Relaxed structures: I4/mcm TiSb2(110) on F-43m BeS(110)

5 cells of TiSb2(110) on 8 of BeS(110), with [1-1-3] along [001]; the film is strained by +1.6% and −3.5% in the plane and +0.9% along its normal. The learned potential PET-MAD placed the film on the substrate, for up to three pairs of terminations. DFT then relaxed up to 6 Å on each side of the interface, with the rest of the substrate held and the rest of the film rigid, and the same atoms of each slab alone.

The interface (88 Be, 88 S, 60 Sb and 30 Ti atoms), relaxed in r2SCAN+rVV10:
266
Lattice="0 9.7294 0 -13.7595 -4.8647 0 0 0 44.8" pbc="T T F"
S -12.042 -1.275 6.583
S -8.602 -1.275 6.583
S -5.162 -1.275 6.583
S -12.042 3.59 6.583
S -8.602 3.59 6.583
S -5.162 3.59 6.583
S -1.722 3.59 6.583
S -1.722 8.455 6.583
Be -10.322 -0.339 7.074
Be -6.882 -0.339 7.074
Be -3.442 -0.339 7.074
Be -10.322 4.526 7.074
Be -6.882 4.526 7.074
Be -3.442 4.526 7.074
Be -0.002 4.526 7.074
Be -0.002 9.39 7.074
Be -12.037 -2.43 8.333
Be -8.597 -2.43 8.333
Be -12.037 2.434 8.333
Be -8.597 2.434 8.333
Be -5.158 2.434 8.333
Be -1.718 2.434 8.333
Be -5.158 7.299 8.333
Be -1.718 7.299 8.333
S -13.758 -3.645 8.391
S -10.318 -3.645 8.391
S -13.758 1.22 8.391
S -10.318 1.22 8.391
S -6.878 1.22 8.391
S -3.438 1.22 8.391
S -6.878 6.085 8.391
S -3.438 6.085 8.391
S -12.039 -1.223 10.089
S -8.599 -1.223 10.089
S -5.159 -1.223 10.089
Be -10.319 -0.004 10.119
Be -6.879 -0.004 10.119
Be -3.439 -0.003 10.119
S -12.039 3.641 10.089
S -8.599 3.641 10.089
S -5.159 3.641 10.089
S -1.719 3.641 10.089
Be -10.319 4.861 10.119
Be -6.879 4.861 10.119
Be -3.439 4.861 10.119
Be 0.001 4.861 10.119
S -1.719 8.506 10.089
Be 0.001 9.726 10.119
S -10.32 -3.649 11.812
Be -12.04 -2.432 11.812
Be -8.6 -2.432 11.812
S -10.32 1.216 11.812
S -6.88 1.216 11.812
S -3.44 1.216 11.812
S 0 1.216 11.812
Be -12.04 2.432 11.812
Be -8.6 2.432 11.812
Be -5.16 2.432 11.812
Be -1.72 2.432 11.812
S -6.88 6.081 11.812
S -3.44 6.081 11.812
S 0 6.081 11.812
Be -5.16 7.297 11.812
Be -1.72 7.297 11.812
S -12.04 -1.216 13.532
S -8.6 -1.216 13.532
S -5.16 -1.216 13.532
Be -10.32 0 13.532
Be -6.88 0 13.532
Be -3.44 0 13.532
Be 0 0 13.532
S -12.04 3.648 13.532
S -8.6 3.648 13.532
S -5.16 3.648 13.532
S -1.72 3.649 13.532
Be -10.32 4.865 13.532
Be -6.88 4.865 13.532
Be -3.44 4.865 13.532
Be 0 4.865 13.532
S -1.72 8.513 13.532
S -10.32 -3.649 15.252
Be -12.04 -2.432 15.252
Be -8.6 -2.432 15.252
S -10.32 1.216 15.252
S -6.88 1.216 15.252
S -3.44 1.216 15.252
S 0 1.216 15.252
Be -12.04 2.432 15.252
Be -8.6 2.432 15.252
Be -5.16 2.432 15.252
Be -1.72 2.432 15.252
S -6.88 6.081 15.252
S -3.44 6.081 15.252
S 0 6.081 15.252
Be -5.16 7.297 15.252
Be -1.72 7.297 15.252
S -12.04 -1.216 16.972
S -8.6 -1.216 16.972
S -5.16 -1.216 16.972
Be -10.32 0 16.972
Be -6.88 0 16.972
Be -3.44 0 16.972
Be 0 0 16.972
S -12.04 3.648 16.972
S -8.6 3.648 16.972
S -5.16 3.648 16.972
S -1.72 3.649 16.972
Be -10.32 4.865 16.972
Be -6.88 4.865 16.972
Be -3.44 4.865 16.972
Be 0 4.865 16.972
S -1.72 8.513 16.972
S -10.32 -3.649 18.692
Be -12.04 -2.432 18.692
Be -8.6 -2.432 18.692
S -10.32 1.216 18.692
S -6.88 1.216 18.692
S -3.44 1.216 18.692
S 0 1.216 18.692
Be -12.04 2.432 18.692
Be -8.6 2.432 18.692
Be -5.16 2.432 18.692
Be -1.72 2.432 18.692
S -6.88 6.081 18.692
S -3.44 6.081 18.692
S 0 6.081 18.692
Be -5.16 7.297 18.692
Be -1.72 7.297 18.692
S -12.035 -1.22 20.442
S -8.6 -1.223 20.38
S -5.166 -1.215 20.416
Be -13.743 -0.004 20.386
Be -10.324 0.009 20.449
Be -6.891 -0.016 20.366
Be -3.426 -0.005 20.416
Be -0.011 0.009 20.398
S -8.608 3.635 20.432
S -5.153 3.632 20.403
S -12.045 3.653 20.421
S -1.726 3.681 20.403
Be -10.32 4.847 20.373
Be -3.459 4.865 20.375
S -1.711 8.501 20.436
Be -6.87 4.852 20.45
S -10.311 -3.642 22.034
S -6.902 1.223 22.027
S -3.472 6.11 22.05
Be -8.553 -2.486 22.06
S -13.715 1.216 22.08
S -3.381 1.216 22.136
S -0.056 1.3 22.087
Be -5.151 2.374 22.103
Be -1.757 2.533 22.144
Be -1.7 7.23 22.143
Be -5.184 7.296 22.145
Be -12.011 -2.456 22.171
S -10.359 1.188 22.241
Be -8.626 2.389 22.157
Be -12.053 2.474 22.167
S -6.851 6.004 22.234
Be -6.917 -0.061 23.628
Be -0.186 -0.021 23.628
Be -3.626 4.828 23.649
S -8.53 -1.322 23.717
Be -10.314 4.893 23.698
S -5.115 -1.057 23.801
Be -13.641 0.026 23.774
Be -3.303 -0.012 23.849
S -5.125 3.432 23.852
S -8.716 3.59 23.896
S -12.151 3.886 23.862
S -1.75 3.936 23.877
Be -10.192 -0.118 23.951
Be -6.838 4.706 24.013
S -1.688 8.297 23.981
S -12.083 -1.405 24.054
Sb -12.599 1.472 25.544
Sb -1.559 1.468 25.501
Sb -9.729 -3.375 25.578
Sb -6.985 1.358 25.608
Sb -4.236 6.259 25.566
Ti -12.453 -3.055 26.281
Ti -5.383 -0.845 26.328
Ti -9.73 1.664 26.347
Ti -13.672 4.059 26.324
Ti -11 -0.735 26.43
Ti -4.185 1.712 26.439
Ti -8.196 4.069 26.373
Ti -2.648 4.064 26.392
Ti -6.949 6.473 26.429
Ti -1.476 6.66 26.389
Sb -8.252 -0.746 27.195
Sb -5.493 4.133 27.228
Sb -10.974 4.175 27.213
Sb -13.744 -0.672 27.279
Sb -2.726 -0.666 27.269
Sb -0.049 1.036 28.702
Sb -13.611 2.523 28.743
Sb -8.108 2.479 28.741
Sb -2.592 2.486 28.745
Sb -2.826 5.886 28.75
Sb -5.344 7.349 28.738
Sb -10.86 -2.369 28.754
Sb -5.572 1.007 28.784
Sb -11.072 1.051 28.764
Sb -8.327 5.872 28.786
Sb -13.713 -0.661 30.202
Sb -8.209 -0.688 30.171
Sb -2.706 -0.675 30.22
Sb -10.965 4.195 30.171
Sb -5.458 4.166 30.189
Ti -12.322 -3.08 31.119
Ti -10.947 -0.647 31.1
Ti -5.443 -0.647 31.1
Ti -9.571 1.784 31.119
Ti -4.067 1.784 31.119
Ti -13.699 4.217 31.1
Ti -8.195 4.217 31.1
Ti -2.691 4.217 31.1
Ti -6.819 6.649 31.119
Ti -1.315 6.649 31.119
Sb -9.571 -3.079 32.042
Sb -12.323 1.785 32.042
Sb -6.819 1.785 32.042
Sb -1.315 1.786 32.042
Sb -4.067 6.65 32.042
Sb -12.439 -1.377 33.492
Sb -6.935 -1.377 33.492
Sb -9.455 0.082 33.492
Sb -3.952 0.082 33.492
Sb -9.687 3.488 33.492
Sb -4.183 3.488 33.492
Sb -12.207 4.947 33.492
Sb -6.703 4.947 33.492
Sb -1.2 4.947 33.492
Sb -1.431 8.352 33.492
Sb -9.571 -3.075 35.004
Sb -12.323 1.79 35.004
Sb -6.819 1.79 35.004
Sb -1.316 1.79 35.004
Sb -4.067 6.654 35.004
Ti -12.326 -3.08 35.83
Ti -10.95 -0.647 35.847
Ti -5.446 -0.647 35.847
Ti -9.574 1.785 35.83
Ti -4.07 1.785 35.83
Ti -13.702 4.217 35.847
Ti -8.198 4.217 35.847
Ti -2.694 4.217 35.847
Ti -6.822 6.65 35.83
Ti -1.318 6.65 35.83
Sb -13.694 -0.639 36.918
Sb -8.19 -0.639 36.918
Sb -2.686 -0.639 36.918
Sb -10.942 4.226 36.918
Sb -5.438 4.226 36.918
Sb -10.894 -2.306 38.226
Sb -11.01 1.02 38.235
Sb -5.506 1.021 38.235
Sb -0.002 1.02 38.235
Sb -13.645 2.559 38.226
Sb -8.142 2.558 38.226
Sb -2.638 2.558 38.226
Sb -8.258 5.885 38.235
Sb -2.754 5.885 38.235
Sb -5.39 7.423 38.226

The strained slab of I4/mcm TiSb2(110) alone (60 Sb and 30 Ti atoms), relaxed in r2SCAN+rVV10:
90
Lattice="0 9.7294 0 -13.7595 -4.8647 0 0 0 25.92" pbc="T T F"
Sb -9.59 -3.111 6.417
Sb -12.34 1.756 6.417
Sb -6.838 1.753 6.417
Sb -1.336 1.75 6.418
Sb -4.083 6.624 6.418
Ti -12.34 -3.111 7.544
Ti -9.588 1.754 7.544
Ti -4.084 1.755 7.545
Ti -6.836 6.619 7.543
Ti -1.333 6.619 7.545
Ti -10.965 -0.679 7.603
Ti -5.461 -0.679 7.605
Ti -13.716 4.186 7.605
Ti -8.212 4.186 7.603
Ti -2.709 4.186 7.603
Sb -13.717 -0.679 7.659
Sb -8.213 -0.679 7.666
Sb -2.709 -0.678 7.683
Sb -10.964 4.187 7.67
Sb -5.46 4.188 7.657
Sb -10.847 -2.4 9.891
Sb -11.082 1.042 9.891
Sb -5.579 1.044 9.891
Sb -0.075 1.044 9.891
Sb -13.598 2.463 9.891
Sb -8.095 2.465 9.891
Sb -2.591 2.466 9.891
Sb -8.33 5.908 9.89
Sb -2.827 5.907 9.891
Sb -5.344 7.329 9.891
Sb -13.717 -0.679 11.425
Sb -8.213 -0.679 11.423
Sb -2.709 -0.679 11.42
Sb -10.965 4.186 11.423
Sb -5.461 4.186 11.425
Ti -12.34 -3.111 12.277
Ti -10.965 -0.678 12.258
Ti -5.461 -0.678 12.258
Ti -9.588 1.754 12.277
Ti -4.085 1.753 12.277
Ti -13.717 4.186 12.258
Ti -8.213 4.186 12.258
Ti -2.709 4.186 12.258
Ti -6.836 6.618 12.277
Ti -1.333 6.618 12.277
Sb -9.589 -3.11 13.2
Sb -12.341 1.755 13.2
Sb -6.837 1.755 13.2
Sb -1.333 1.755 13.2
Sb -4.085 6.619 13.2
Sb -12.457 -1.408 14.65
Sb -6.953 -1.408 14.65
Sb -9.473 0.051 14.65
Sb -3.969 0.051 14.65
Sb -9.705 3.457 14.65
Sb -4.201 3.457 14.65
Sb -12.225 4.916 14.65
Sb -6.721 4.916 14.65
Sb -1.218 4.916 14.65
Sb -1.449 8.321 14.65
Sb -9.589 -3.106 16.162
Sb -12.341 1.759 16.162
Sb -6.837 1.759 16.162
Sb -1.333 1.759 16.162
Sb -4.085 6.623 16.162
Ti -12.344 -3.111 16.988
Ti -10.968 -0.678 17.005
Ti -5.464 -0.678 17.005
Ti -9.592 1.754 16.988
Ti -4.088 1.754 16.988
Ti -13.72 4.186 17.005
Ti -8.216 4.187 17.005
Ti -2.712 4.186 17.005
Ti -6.84 6.619 16.988
Ti -1.336 6.619 16.988
Sb -13.711 -0.67 18.076
Sb -8.208 -0.67 18.076
Sb -2.704 -0.67 18.076
Sb -10.96 4.195 18.076
Sb -5.456 4.195 18.076
Sb -10.911 -2.337 19.384
Sb -11.027 0.99 19.393
Sb -5.524 0.99 19.393
Sb -0.02 0.99 19.393
Sb -13.663 2.528 19.384
Sb -8.159 2.528 19.384
Sb -2.656 2.528 19.384
Sb -8.275 5.854 19.393
Sb -2.772 5.854 19.393
Sb -5.407 7.392 19.384

The interface (88 Be, 88 S, 60 Sb and 30 Ti atoms), relaxed in r2SCAN+rVV10:
266
Lattice="0 9.7294 0 -13.7595 -4.8647 0 0 0 48" pbc="T T F"
S -12.042 -1.275 7.376
S -8.602 -1.275 7.376
S -5.162 -1.275 7.376
S -12.042 3.59 7.376
S -8.602 3.59 7.376
S -5.162 3.59 7.376
S -1.722 3.59 7.376
S -1.722 8.455 7.376
Be -10.322 -0.339 7.867
Be -6.882 -0.339 7.867
Be -3.442 -0.339 7.867
Be -10.322 4.526 7.867
Be -6.882 4.526 7.867
Be -3.442 4.526 7.867
Be -0.002 4.526 7.867
Be -0.002 9.39 7.867
Be -12.037 -2.43 9.126
Be -8.597 -2.43 9.126
Be -12.037 2.434 9.126
Be -8.597 2.434 9.126
Be -5.158 2.434 9.126
Be -1.718 2.434 9.126
Be -5.158 7.299 9.126
Be -1.718 7.299 9.126
S -13.758 -3.645 9.183
S -10.318 -3.645 9.183
S -13.758 1.22 9.183
S -10.318 1.22 9.183
S -6.878 1.22 9.183
S -3.438 1.22 9.183
S -6.878 6.085 9.183
S -3.438 6.085 9.183
S -12.039 -1.223 10.881
S -8.599 -1.223 10.881
S -5.159 -1.223 10.881
Be -10.319 -0.004 10.912
Be -6.879 -0.004 10.912
Be -3.439 -0.003 10.912
S -12.039 3.641 10.881
S -8.599 3.641 10.881
S -5.159 3.641 10.881
S -1.719 3.641 10.881
Be -10.319 4.861 10.912
Be -6.879 4.861 10.912
Be -3.439 4.861 10.912
Be 0.001 4.861 10.912
S -1.719 8.506 10.881
Be 0.001 9.726 10.912
S -10.32 -3.649 12.605
Be -12.04 -2.432 12.605
Be -8.6 -2.432 12.605
S -10.32 1.216 12.605
S -6.88 1.216 12.605
S -3.44 1.216 12.605
S 0 1.216 12.605
Be -12.04 2.432 12.605
Be -8.6 2.432 12.605
Be -5.16 2.432 12.605
Be -1.72 2.432 12.605
S -6.88 6.081 12.605
S -3.44 6.081 12.605
S 0 6.081 12.605
Be -5.16 7.297 12.605
Be -1.72 7.297 12.605
S -12.04 -1.216 14.325
S -8.6 -1.216 14.325
S -5.16 -1.216 14.325
Be -10.32 0 14.325
Be -6.88 0 14.325
Be -3.44 0 14.325
Be 0 0 14.325
S -12.04 3.648 14.325
S -8.6 3.648 14.325
S -5.16 3.648 14.325
S -1.72 3.649 14.325
Be -10.32 4.865 14.325
Be -6.88 4.865 14.325
Be -3.44 4.865 14.325
Be 0 4.865 14.325
S -1.72 8.513 14.325
S -10.32 -3.649 16.045
Be -12.04 -2.432 16.045
Be -8.6 -2.432 16.045
S -10.32 1.216 16.045
S -6.88 1.216 16.045
S -3.44 1.216 16.045
S 0 1.216 16.045
Be -12.04 2.432 16.045
Be -8.6 2.432 16.045
Be -5.16 2.432 16.045
Be -1.72 2.432 16.045
S -6.88 6.081 16.045
S -3.44 6.081 16.045
S 0 6.081 16.045
Be -5.16 7.297 16.045
Be -1.72 7.297 16.045
S -12.04 -1.216 17.765
S -8.6 -1.216 17.765
S -5.16 -1.216 17.765
Be -10.32 0 17.765
Be -6.88 0 17.765
Be -3.44 0 17.765
Be 0 0 17.765
S -12.04 3.648 17.765
S -8.6 3.648 17.765
S -5.16 3.648 17.765
S -1.72 3.649 17.765
Be -10.32 4.865 17.765
Be -6.88 4.865 17.765
Be -3.44 4.865 17.765
Be 0 4.865 17.765
S -1.72 8.513 17.765
S -10.32 -3.649 19.485
Be -12.04 -2.432 19.485
Be -8.6 -2.432 19.485
S -10.32 1.216 19.485
S -6.88 1.216 19.485
S -3.44 1.216 19.485
S 0 1.216 19.485
Be -12.04 2.432 19.485
Be -8.6 2.432 19.485
Be -5.16 2.432 19.485
Be -1.72 2.432 19.485
S -6.88 6.081 19.485
S -3.44 6.081 19.485
S 0 6.081 19.485
Be -5.16 7.297 19.485
Be -1.72 7.297 19.485
S -12.043 -1.224 21.204
S -8.598 -1.224 21.218
S -5.158 -1.224 21.195
Be -10.322 -0.007 21.194
Be -6.878 -0.004 21.188
Be -3.44 -0.001 21.187
S -12.037 3.641 21.212
S -8.602 3.642 21.196
S -5.16 3.642 21.218
S -1.715 3.64 21.202
Be -10.321 4.865 21.187
Be -6.882 4.861 21.189
Be -3.436 4.858 21.194
Be 0 4.865 21.187
S -1.723 8.506 21.213
Be 0 9.723 21.199
S -13.757 -3.662 22.94
S -10.324 -3.626 22.918
S -10.322 1.211 22.93
S -6.879 1.227 22.922
S -3.438 1.237 22.917
Be -8.609 2.427 22.941
S -6.881 6.091 22.92
S -3.434 6.076 22.931
S -0.001 6.107 22.916
Be -5.151 7.288 22.938
Be -12.055 -2.427 22.963
Be -8.6 -2.415 22.994
Be -12.032 2.444 22.979
Be -1.704 2.431 22.957
Be -5.16 2.451 22.995
Be -1.726 7.313 22.984
Be -10.323 -0.27 24.348
Be -6.884 -0.297 24.275
Be -3.432 -0.285 24.265
Be -10.331 4.574 24.257
Be -6.875 4.58 24.289
Be -3.432 4.582 24.335
Be -0.003 4.585 24.261
Be -13.756 4.602 24.389
S -5.151 -1.265 24.647
S -12.06 -1.256 24.69
S -12.024 3.595 24.73
S -8.61 3.608 24.65
S -1.699 3.593 24.684
S -1.735 8.471 24.736
S -8.595 -1.258 24.757
S -5.164 3.61 24.759
Sb -13.748 -4.365 27.675
Sb -10.951 -2.887 27.727
Sb -10.94 0.565 27.71
Sb -13.744 1.885 27.699
Sb -2.73 1.886 27.74
Sb -2.81 5.331 27.723
Sb -5.524 0.496 27.777
Sb -8.178 1.991 27.789
Sb -8.229 5.415 27.773
Sb -5.471 6.81 27.791
Sb -8.238 -1.219 29.143
Sb -13.75 -1.145 29.091
Sb -10.985 3.644 29.105
Sb -2.747 8.6 29.118
Sb -5.493 3.698 29.15
Ti -12.379 -3.626 30.143
Ti -10.994 -1.191 30.099
Ti -13.743 3.66 30.07
Ti -2.735 3.66 30.111
Ti -5.491 -1.199 30.155
Ti -9.619 1.237 30.194
Ti -4.128 1.24 30.202
Ti -8.245 3.674 30.15
Ti -6.873 6.101 30.226
Ti -1.382 6.104 30.155
Sb -12.384 1.231 30.943
Sb -1.364 1.236 30.944
Sb -6.877 1.234 30.966
Sb -9.639 6.094 30.955
Sb -4.118 6.103 30.961
Sb -12.492 -1.925 32.5
Sb -6.991 -1.918 32.529
Sb -9.518 -0.477 32.515
Sb -3.999 -0.476 32.521
Sb -9.747 2.944 32.518
Sb -4.229 2.945 32.52
Sb -12.27 4.393 32.496
Sb -6.756 4.386 32.529
Sb -1.253 4.393 32.502
Sb -1.474 7.807 32.501
Sb -12.377 1.234 33.939
Sb -6.873 1.234 33.939
Sb -1.369 1.235 33.939
Sb -9.625 6.099 33.939
Sb -4.121 6.099 33.939
Ti -12.377 -3.631 34.862
Ti -11.001 -1.199 34.881
Ti -5.497 -1.199 34.881
Ti -9.625 1.234 34.862
Ti -4.122 1.234 34.862
Ti -13.753 3.666 34.881
Ti -8.249 3.666 34.881
Ti -2.745 3.666 34.881
Ti -6.873 6.099 34.862
Ti -1.37 6.099 34.862
Sb -13.754 -1.197 35.796
Sb -8.25 -1.197 35.796
Sb -11.002 3.668 35.796
Sb -5.498 3.668 35.796
Sb -2.746 8.532 35.796
Sb -10.875 -2.898 37.225
Sb -11.128 0.513 37.224
Sb -5.625 0.513 37.224
Sb -0.121 0.513 37.224
Sb -13.627 1.966 37.225
Sb -8.123 1.966 37.225
Sb -2.62 1.966 37.225
Sb -8.377 5.378 37.224
Sb -2.873 5.378 37.224
Sb -5.372 6.831 37.225
Sb -13.753 -1.195 39.144
Sb -8.249 -1.195 39.144
Sb -11.001 3.669 39.144
Sb -5.497 3.67 39.144
Sb -2.745 8.534 39.144
Ti -12.38 -3.63 39.537
Ti -11.002 -1.196 39.519
Ti -5.498 -1.196 39.519
Ti -9.629 1.234 39.537
Ti -4.125 1.234 39.537
Ti -13.754 3.668 39.519
Ti -8.25 3.668 39.519
Ti -2.746 3.668 39.519
Ti -6.877 6.099 39.537
Ti -1.373 6.099 39.537
Sb -12.382 1.232 40.613
Sb -6.878 1.232 40.613
Sb -1.374 1.232 40.613
Sb -9.63 6.097 40.613
Sb -4.126 6.097 40.613

The strained slab of I4/mcm TiSb2(110) alone (60 Sb and 30 Ti atoms), relaxed in r2SCAN+rVV10:
90
Lattice="0 9.7294 0 -13.7595 -4.8647 0 0 0 25.92" pbc="T T F"
Sb -10.97 -2.835 6.5
Sb -5.54 0.45 6.501
Sb -11.038 0.46 6.501
Sb -0.037 0.453 6.501
Sb -13.718 2.028 6.5
Sb -8.209 2.033 6.501
Sb -2.708 2.033 6.499
Sb -8.295 5.321 6.502
Sb -2.788 5.319 6.502
Sb -5.463 6.894 6.5
Sb -13.758 -1.195 7.896
Sb -8.251 -1.199 7.896
Sb -11.004 3.664 7.895
Sb -5.502 3.669 7.894
Sb -2.748 8.532 7.895
Ti -12.378 -3.626 8.94
Ti -11.004 -1.192 8.927
Ti -5.5 -1.194 8.929
Ti -9.625 1.238 8.94
Ti -4.122 1.239 8.938
Ti -13.756 3.672 8.928
Ti -8.252 3.672 8.929
Ti -2.748 3.672 8.929
Ti -6.874 6.102 8.94
Ti -1.37 6.104 8.94
Sb -12.377 1.24 9.732
Sb -6.873 1.24 9.732
Sb -1.37 1.24 9.733
Sb -9.627 6.104 9.732
Sb -4.122 6.104 9.732
Sb -12.498 -1.926 11.29
Sb -6.994 -1.926 11.29
Sb -9.504 -0.462 11.289
Sb -4 -0.46 11.288
Sb -9.745 2.939 11.29
Sb -4.242 2.938 11.29
Sb -12.256 4.404 11.288
Sb -6.752 4.404 11.288
Sb -1.249 4.404 11.289
Sb -1.489 7.804 11.29
Sb -12.375 1.238 12.715
Sb -6.871 1.238 12.715
Sb -1.368 1.238 12.715
Sb -9.623 6.103 12.715
Sb -4.12 6.103 12.715
Ti -12.375 -3.627 13.638
Ti -9.623 1.237 13.638
Ti -4.12 1.237 13.638
Ti -6.872 6.102 13.638
Ti -1.368 6.102 13.638
Ti -10.999 -1.195 13.657
Ti -5.495 -1.195 13.657
Ti -13.751 3.669 13.657
Ti -8.247 3.669 13.657
Ti -2.743 3.669 13.657
Sb -13.752 -1.194 14.572
Sb -8.248 -1.194 14.572
Sb -11 3.671 14.572
Sb -5.496 3.671 14.572
Sb -2.744 8.536 14.572
Sb -10.873 -2.895 16.002
Sb -11.127 0.517 16
Sb -5.623 0.517 16
Sb -0.119 0.517 16
Sb -13.625 1.97 16.002
Sb -8.121 1.97 16.002
Sb -2.618 1.97 16.002
Sb -8.375 5.382 16
Sb -2.871 5.382 16
Sb -5.37 6.835 16.002
Sb -13.751 -1.192 17.92
Sb -8.247 -1.192 17.92
Sb -10.999 3.673 17.92
Sb -5.495 3.673 17.92
Sb -2.743 8.538 17.92
Ti -12.379 -3.627 18.313
Ti -11 -1.193 18.295
Ti -5.496 -1.193 18.295
Ti -9.627 1.238 18.313
Ti -4.123 1.238 18.313
Ti -13.752 3.672 18.295
Ti -8.248 3.672 18.295
Ti -2.744 3.672 18.295
Ti -6.875 6.103 18.313
Ti -1.371 6.103 18.313
Sb -12.38 1.236 19.389
Sb -6.876 1.236 19.389
Sb -1.372 1.236 19.389
Sb -9.628 6.101 19.389
Sb -4.124 6.101 19.389
